Relaxed point defects in Ga2BiP (I-42d)

Each is one defect in a periodic cell, named by the atoms that it adds and removes. Nearby atoms may have rearranged, and its site needn't be the most stable one. Unless it was free, the lattice is the bulk crystal's, which may come from another functional.

One interstitial N atom (Bi16Ga32NP16, net moment 1 μB), relaxed in r2SCAN+rVV10 with the lattice free:
65
Lattice="-11.6847 -0.0309 0.0024 -0.0309 -11.755 0.0009 17.4783 -17.5873 11.7438" pbc="T T T"
Bi -5.874 -11.769 0.04
Bi -5.856 -5.897 0
Ga -1.789 -13.26 1.395
Ga 1.742 -10.271 1.393
Ga -1.799 -7.288 1.413
Ga 1.757 -4.465 1.419
Ga -7.593 -13.279 1.45
Ga -4.154 -10.268 1.454
Ga -7.596 -7.384 1.455
Ga -4.111 -4.413 1.451
Bi -0.075 -14.797 2.813
P -2.979 -11.792 2.836
P 2.921 -11.737 2.843
Bi 0.032 -8.698 2.78
P -2.959 -5.884 2.941
P 2.926 -5.879 2.933
Bi -5.866 -14.715 2.951
Bi -5.872 -8.828 2.962
Ga -1.331 -10.607 4.034
Ga 1.298 -12.903 4.101
Ga -1.503 -16.464 4.394
Ga 4.31 -16.398 4.415
Ga -4.393 -12.942 4.388
Ga 4.341 -10.581 4.382
Ga -4.363 -7.118 4.435
Ga 1.451 -7.056 4.397
N -0.007 -11.733 4.845
Bi 2.765 -14.574 5.784
Bi -2.806 -8.962 5.77
P -0.045 -17.64 5.866
P 5.791 -17.62 5.855
Bi -2.94 -14.692 5.867
P 5.817 -11.744 5.851
Bi 2.871 -8.844 5.865
P -0.194 -11.64 6.472
Ga 7.021 -22.033 7.284
Ga 4.613 -19.106 7.299
Ga 10.448 -19.107 7.3
Ga 1.153 -16.152 7.303
Ga 6.973 -16.146 7.306
Ga 4.595 -13.22 7.281
Ga 1.187 -21.916 7.567
Ga 10.396 -13.336 7.553
P 5.823 -20.56 8.749
Bi 2.889 -17.621 8.77
Bi 8.707 -17.632 8.762
P 5.775 -14.686 8.761
Bi 2.911 -23.528 8.867
Bi 8.649 -23.488 8.887
P 11.62 -20.439 8.905
P 11.666 -14.772 8.887
Ga 4.374 -21.723 10.241
Ga 7.257 -19.371 10.245
Ga 4.333 -15.873 10.248
Ga 7.18 -25.273 10.265
Ga 13.07 -25.243 10.285
Ga 10.173 -21.724 10.288
Ga 13.108 -19.271 10.304
Ga 10.169 -15.935 10.287
P 8.7 -26.425 11.695
P 14.537 -26.412 11.738
Bi 5.771 -23.494 11.708
P 8.703 -20.558 11.739
P 14.55 -20.549 11.691
Bi 5.796 -17.623 11.715

One interstitial Co atom (Bi16CoGa32P16, net moment 1.2 μB), relaxed in r2SCAN+rVV10 with the lattice free:
65
Lattice="-11.7821 0.0018 0.0203 0.0019 -11.8165 -0.0003 17.6504 17.7225 11.5484" pbc="T T T"
P -8.848 -8.878 0.037
Bi -5.894 -5.933 0.022
P -2.954 -2.985 0.024
Bi -5.86 -0.001 0.031
Bi -0.005 -0.025 0.021
Ga 1.855 -4.482 1.381
Ga -7.639 -7.417 1.478
Ga -1.744 -7.377 1.455
Ga -4.149 -4.453 1.475
Ga -7.619 -1.479 1.463
Ga -1.778 -1.507 1.452
Ga -4.074 1.477 1.45
Ga 1.748 1.455 1.466
Bi -0.009 -3.127 2.825
P -2.968 -5.941 2.912
P 2.968 -5.927 2.899
Bi -5.9 -2.974 2.922
P -2.976 -0.024 2.929
P 2.952 -0.026 2.887
Bi -5.881 2.907 2.898
Bi 0.009 2.979 2.901
Co -0.956 -0.727 3.744
Ga 1.464 -1.233 4.299
Ga 4.408 1.174 4.338
Ga -4.471 4.707 4.341
Ga 1.466 4.731 4.34
Ga -1.508 -4.765 4.374
Ga 4.407 -4.716 4.354
Ga -4.458 -1.195 4.36
Ga -1.53 1.409 4.474
Bi -2.938 -2.948 5.789
P -0.002 -0.056 5.796
P 5.854 -0.027 5.8
Bi 2.944 2.956 5.764
P -0.016 5.884 5.812
P 5.874 5.904 5.79
Bi 2.891 8.837 5.782
Bi 8.737 3.022 5.894
Ga 1.18 1.481 7.195
Ga 4.684 4.425 7.237
Ga 7.078 7.382 7.222
Ga 4.649 10.315 7.237
Ga 10.599 10.319 7.249
Ga 7.031 1.424 7.272
Ga 10.589 4.442 7.274
Ga 1.161 7.365 7.26
P 5.859 2.941 8.69
P 11.777 2.931 8.664
Bi 2.929 5.888 8.693
Bi 8.818 5.916 8.698
P 5.872 8.844 8.667
P 11.763 8.835 8.698
Bi 2.909 11.812 8.675
Bi 8.823 11.787 8.684
Ga 7.34 4.138 10.123
Ga 13.235 4.129 10.125
Ga 4.414 7.649 10.124
Ga 7.339 10.033 10.126
Ga 13.242 10.047 10.117
Ga 4.385 13.564 10.134
Ga 10.307 13.555 10.109
Ga 10.292 7.656 10.157
P 14.739 8.864 11.547
P 8.848 14.778 11.546
Bi 5.878 11.813 11.562

One interstitial O atom (Bi16Ga32OP16), relaxed in r2SCAN+rVV10 with the lattice free:
65
Lattice="-11.7839 -0.0341 -0.0358 -0.0341 -11.776 -0.0338 -17.692 -17.6821 11.5154" pbc="T T T"
Bi -11.72 -11.76 -0.051
P -2.966 -8.854 -0.024
P -8.837 -8.841 -0.047
P -8.832 -2.976 -0.034
O -2.805 -1.772 0.577
Ga -7.651 -13.274 1.378
Ga -9.986 -10.315 1.399
Ga -4.148 -10.336 1.415
Ga -13.539 -7.421 1.39
Ga -7.685 -7.377 1.417
Ga -10.025 -4.461 1.388
Ga -4.178 -4.527 1.385
Ga -13.33 -12.992 1.691
Bi -5.864 -14.721 2.819
P -8.838 -11.813 2.849
Bi -11.759 -8.852 2.849
Bi -5.929 -8.862 2.837
P -14.741 -5.957 2.835
Bi -11.774 -14.8 2.878
P -8.833 -5.889 2.873
P -14.728 -11.655 2.991
Ga -13.324 -16.524 4.274
Ga -7.372 -16.453 4.269
Ga -16.199 -12.996 4.291
Ga -10.306 -13.009 4.299
Ga -7.383 -10.61 4.311
Ga -16.249 -7.132 4.253
Ga -10.309 -7.09 4.307
Ga -13.246 -10.494 4.402
Bi -20.659 -20.656 5.694
Bi -14.822 -20.573 5.741
P -17.711 -17.699 5.694
P -11.819 -17.677 5.72
Bi -20.621 -14.77 5.726
Bi -14.75 -14.757 5.744
P -17.695 -11.823 5.733
P -11.787 -11.813 5.737
Ga -22.419 -22.158 7.106
Ga -16.528 -22.125 7.147
Ga -18.901 -19.17 7.142
Ga -13.078 -19.101 7.14
Ga -22.382 -16.263 7.151
Ga -16.518 -16.24 7.169
Ga -18.883 -13.295 7.184
Ga -12.978 -13.283 7.187
P -23.738 -20.712 8.455
Bi -20.67 -23.597 8.598
Bi -14.795 -23.615 8.595
P -17.692 -20.632 8.592
Bi -20.663 -17.755 8.63
P -23.567 -14.782 8.601
P -17.711 -14.78 8.63
Bi -14.755 -17.649 8.667
Ga -22.276 -19.58 9.86
Ga -22.137 -25.37 10.026
Ga -16.264 -25.367 10.047
Ga -25.118 -21.884 10.003
Ga -19.162 -21.834 10.013
Ga -16.22 -19.454 10.065
Ga -25.016 -15.962 10.084
Ga -19.179 -15.981 10.084
P -20.849 -20.781 11.298
Bi -23.64 -23.631 11.458
Bi -17.703 -23.579 11.491
Bi -23.524 -17.752 11.474

One interstitial F atom (Bi16FGa32P16), relaxed in r2SCAN+rVV10 with the lattice free:
65
Lattice="-11.7487 0.0156 0 0.0157 -11.777 0 17.5995 17.642 11.6025" pbc="T T T"
P -2.959 -8.835 0.003
Bi -5.898 -5.898 0.007
Bi -0.015 -5.896 0.007
P -2.953 -2.959 0.003
Ga -7.633 -1.49 1.382
Ga 1.705 1.473 1.382
Ga -7.621 -7.397 1.469
Ga -1.76 -7.376 1.454
Ga -4.152 -4.419 1.454
Ga 1.708 -4.398 1.469
Ga -1.752 -1.518 1.478
Ga -4.176 1.501 1.478
P 2.91 -0.017 2.754
P -2.956 -5.897 2.886
P 2.918 -5.905 2.864
Bi -5.911 -2.945 2.899
P -2.964 -0.009 2.874
Bi -0.017 2.928 2.899
Bi 0.03 -2.9 2.978
Bi -5.959 2.882 2.978
Ga 4.393 -4.76 4.341
Ga -1.484 -4.698 4.321
Ga -4.411 -1.195 4.34
Ga -1.517 1.178 4.34
Ga -4.444 4.68 4.321
Ga 1.428 4.727 4.341
Ga 1.591 -1.068 4.465
Ga 4.23 1.035 4.465
F 2.91 -0.017 5.631
Bi 8.789 -2.978 5.784
P -0.073 0.004 5.804
P 5.893 -0.037 5.804
Bi 8.78 2.929 5.784
Bi 2.901 3.009 5.784
P -0.064 5.878 5.791
P 5.868 5.865 5.791
Bi 2.904 8.735 5.784
Ga 1.165 1.479 7.239
Ga 7.044 1.454 7.245
Ga 4.662 4.421 7.248
Ga 1.143 7.322 7.248
Ga 4.64 10.265 7.239
Ga 10.509 10.274 7.244
Ga 10.527 4.381 7.252
Ga 7.027 7.347 7.252
P 5.834 2.92 8.687
P 11.718 2.92 8.708
Bi 2.902 5.872 8.704
Bi 8.777 5.864 8.688
P 5.836 8.808 8.708
P 11.72 8.808 8.687
Bi 2.895 11.76 8.696
Bi 8.769 11.753 8.692
Ga 7.3 4.114 10.139
Ga 10.253 7.614 10.139
Ga 7.301 10.013 10.147
Ga 10.237 13.492 10.147
Ga 13.198 4.098 10.153
Ga 4.355 7.63 10.153
Ga 13.179 10.004 10.158
Ga 4.358 13.501 10.158
Bi 17.559 5.841 11.582
Bi 11.743 5.871 11.582
P 8.785 8.823 11.571
P 8.753 14.682 11.571

One interstitial B atom (BBi16Ga32P16, net moment 0.9 μB), relaxed in r2SCAN+rVV10 with the lattice free:
65
Lattice="-11.7503 -0.0149 0.0065 -0.0148 -11.766 -0.001 17.5969 -17.6261 11.7273" pbc="T T T"
P -8.812 -8.838 0.047
Bi 0.044 -5.909 0.038
P -8.781 -2.981 0.036
Bi -5.897 -5.903 0.057
Ga -1.807 -13.269 1.239
Ga -4.027 -10.319 1.176
Ga -7.624 -13.256 1.494
Ga 1.759 -10.328 1.478
Ga -7.6 -7.417 1.545
Ga -1.756 -7.366 1.459
Ga -4.087 -4.44 1.459
Ga 1.762 -4.407 1.513
B -2.935 -11.799 2.074
Bi -5.849 -14.728 2.944
Bi -0.071 -14.659 2.869
Bi -5.766 -8.946 2.864
Bi -0.017 -8.859 2.935
P -2.927 -5.908 2.941
P 2.943 -11.781 2.954
P 2.946 -5.9 2.953
P -3.132 -11.589 3.859
Ga -1.442 -16.471 4.363
Ga 4.415 -16.478 4.391
Ga 1.452 -12.985 4.386
Ga 4.442 -10.586 4.385
Ga -4.416 -7.124 4.371
Ga 1.463 -7.088 4.394
Ga -1.313 -10.423 4.733
Ga -4.581 -13.163 4.759
Bi 2.923 -14.738 5.846
Bi 2.965 -8.824 5.836
P 5.867 -17.684 5.854
P 0.003 -17.647 5.865
Bi 8.781 -20.473 6.003
Bi 8.862 -14.823 5.976
P 0.105 -11.801 5.978
P 5.747 -11.78 6.006
Ga 4.675 -19.135 7.337
Ga 1.191 -16.188 7.34
Ga 7.045 -22.084 7.362
Ga 1.252 -22.039 7.365
Ga 10.583 -19.035 7.392
Ga 7.04 -16.254 7.363
Ga 4.588 -13.283 7.402
Ga 10.567 -13.226 7.372
Bi 2.908 -23.535 8.838
Bi 8.798 -23.536 8.83
P 5.877 -20.599 8.811
P 11.738 -20.587 8.785
Bi 2.933 -17.663 8.814
P 5.884 -14.725 8.787
P 11.738 -14.712 8.813
Bi 8.806 -17.643 8.86
Ga 13.144 -25.214 10.243
Ga 4.445 -21.849 10.245
Ga 13.204 -19.423 10.241
Ga 4.425 -15.895 10.243
Ga 7.323 -25.302 10.28
Ga 10.283 -21.777 10.279
Ga 7.368 -19.439 10.276
Ga 10.246 -15.862 10.285
P 14.689 -26.363 11.602
P 14.678 -20.68 11.626
Bi 5.916 -17.652 11.684
Bi 11.689 -17.677 11.674

One interstitial Ag atom (AgBi16Ga32P16), relaxed in r2SCAN+rVV10 with the lattice free:
65
Lattice="-11.8145 0.0042 0 0.0042 -11.8153 0 17.7154 17.7167 11.6377" pbc="T T T"
Ga -4.194 -4.503 1.337
Ga -1.711 -1.41 1.337
Ga -1.741 -7.397 1.433
Ga 1.774 -4.476 1.402
Ga -7.679 -1.436 1.402
Ga -4.164 1.484 1.433
Ga -7.681 -7.406 1.455
Ga 1.776 1.493 1.455
P -2.936 -5.929 2.891
P 2.95 -5.925 2.891
Bi 0.061 -2.967 2.889
Bi -5.966 -2.946 2.889
P -2.968 0.017 2.891
P 2.96 0.008 2.891
Bi 0.002 2.948 2.895
Bi -5.911 2.954 2.895
Ag -2.952 -2.956 3.1
Ga -1.482 1.196 4.342
Ga 4.424 1.2 4.347
Ga -4.427 4.707 4.342
Ga 1.481 4.698 4.347
Ga -1.429 -4.763 4.414
Ga 4.419 -4.741 4.352
Ga 1.491 -1.176 4.352
Ga -4.476 -1.15 4.414
Bi 2.955 -2.959 5.79
P 0.007 0.013 5.788
P 5.872 0.021 5.837
Bi 2.953 2.949 5.803
Bi -2.955 2.951 5.798
P 0.034 5.878 5.837
P 5.899 5.885 5.788
Bi 8.858 8.855 5.975
Ga 1.193 1.48 7.252
Ga 7.108 1.482 7.261
Ga 4.713 4.418 7.252
Ga 10.612 4.412 7.261
Ga 7.037 7.322 7.297
Ga 1.207 7.39 7.264
Ga 4.694 10.324 7.264
Ga 10.679 10.387 7.297
P 11.808 2.943 8.704
P 5.912 2.951 8.704
Bi 2.963 5.905 8.703
Bi 8.862 5.896 8.717
P 5.89 8.855 8.717
P 11.826 8.854 8.717
Bi 2.939 11.808 8.703
Bi 8.853 11.814 8.717
Ga 13.289 4.141 10.134
Ga 4.426 13.569 10.134
Ga 7.395 4.119 10.154
Ga 4.407 7.674 10.163
Ga 10.335 7.669 10.163
Ga 7.381 10.041 10.163
Ga 13.309 10.036 10.163
Ga 10.321 13.59 10.154
Bi 5.962 5.942 11.572
Bi 11.823 5.904 11.595
P 8.858 8.855 11.617
P 14.765 8.853 11.628
Bi 5.892 11.805 11.595
Bi 11.754 11.767 11.572
P 8.856 14.762 11.622
P 14.763 14.76 11.571
